Relaxed point defects in ThGe2 (Cmcm)

Each is one defect in a periodic cell, named by the atoms that it adds and removes. Nearby atoms may have rearranged, and its site needn't be the most stable one. Unless it was free, the lattice is the bulk crystal's, which may come from another functional.

One Th vacancy (Ge36Th17), relaxed in r2SCAN:
53
Lattice="-6.2172 -8.5734 0 0 -17.1467 0 0 0 11.9432" pbc="T T T"
Ge -4.338 -21.572 0.995
Ge -2.098 -17.911 0.995
Th -4.1 -15.22 0.995
Ge -1.879 -12.999 0.995
Ge 0 -9.396 0.995
Ge -4.119 -9.337 0.995
Th -2.117 -6.647 0.995
Ge 0 -4.283 0.995
Ge 0 -12.812 2.852
Ge 0 -7.785 2.948
Th -4.136 -19.061 2.98
Ge -1.995 -16.353 2.956
Ge -4.229 -12.829 3.048
Th -2.081 -10.488 2.98
Ge -4.222 -7.78 2.956
Ge -1.988 -4.256 3.048
Th 0 -1.82 2.974
Ge 0 -4.322 4.837
Th 0 -15.227 4.918
Ge -4.084 -21.46 5.037
Ge -2.076 -17.924 4.981
Th -4.129 -15.288 4.964
Ge -2.133 -12.887 5.037
Ge -4.141 -9.351 4.981
Ge 0 -9.358 4.953
Th -2.088 -6.715 4.964
Th -4.145 -19.005 6.967
Ge -2.03 -16.343 6.967
Ge -4.007 -12.848 6.967
Ge 0 -12.841 6.967
Th -2.072 -10.432 6.967
Ge -4.187 -7.77 6.967
Ge 0 -7.781 6.967
Ge -2.21 -4.275 6.967
Th 0 -1.954 6.967
Ge -4.084 -21.46 8.897
Ge -2.133 -12.887 8.897
Ge -2.076 -17.924 8.952
Th -4.129 -15.288 8.97
Th 0 -15.227 9.016
Ge -4.141 -9.351 8.952
Ge 0 -9.358 8.981
Th -2.088 -6.715 8.97
Ge 0 -4.322 9.097
Ge -4.229 -12.829 10.886
Ge -1.988 -4.256 10.886
Th -4.136 -19.061 10.954
Ge -1.995 -16.353 10.978
Th -2.081 -10.488 10.954
Ge -4.222 -7.78 10.978
Ge 0 -7.785 10.986
Th 0 -1.82 10.96
Ge 0 -12.812 11.082

One Ge vacancy (Ge35Th18), relaxed in r2SCAN:
53
Lattice="-6.2172 -8.5734 0 0 -17.1467 0 0 0 11.9432" pbc="T T T"
Ge -4.083 -21.416 0.995
Ge -2.018 -18 0.995
Th -4.07 -15.263 0.995
Th 0 -15.22 0.995
Ge -2.134 -12.843 0.995
Ge -4.199 -9.426 0.995
Ge 0 -9.282 0.995
Th -2.147 -6.689 0.995
Th -4.171 -18.979 2.971
Ge -2.041 -16.392 2.974
Ge -3.964 -12.834 2.976
Th -2.046 -10.406 2.971
Ge -4.176 -7.818 2.974
Ge 0 -7.69 2.966
Ge -2.253 -4.261 2.976
Ge 0 -12.834 3.081
Th 0 -1.993 3.054
Ge -4.183 -21.443 4.873
Ge -2.034 -12.87 4.873
Ge -2.085 -17.968 4.967
Th -4.138 -15.251 4.97
Th 0 -15.29 4.981
Ge -4.133 -9.395 4.967
Ge 0 -9.322 4.982
Th -2.079 -6.678 4.97
Ge 0 -4.32 5.108
Th -4.152 -19.066 6.967
Ge -2.089 -16.379 6.967
Ge 0 -12.862 6.967
Ge -4.253 -12.843 6.967
Th -2.066 -10.493 6.967
Ge -4.128 -7.805 6.967
Ge 0 -7.736 6.967
Ge -1.964 -4.27 6.967
Th 0 -1.847 6.967
Ge 0 -4.32 8.825
Ge -2.085 -17.968 8.967
Th -4.138 -15.251 8.963
Th 0 -15.29 8.952
Ge -4.133 -9.395 8.967
Ge 0 -9.322 8.952
Th -2.079 -6.678 8.963
Ge -4.183 -21.443 9.061
Ge -2.034 -12.87 9.061
Ge 0 -12.834 10.852
Th 0 -1.993 10.88
Th -4.171 -18.979 10.963
Ge -2.041 -16.392 10.96
Ge -3.964 -12.834 10.958
Th -2.046 -10.406 10.963
Ge -4.176 -7.818 10.96
Ge 0 -7.69 10.968
Ge -2.253 -4.261 10.958
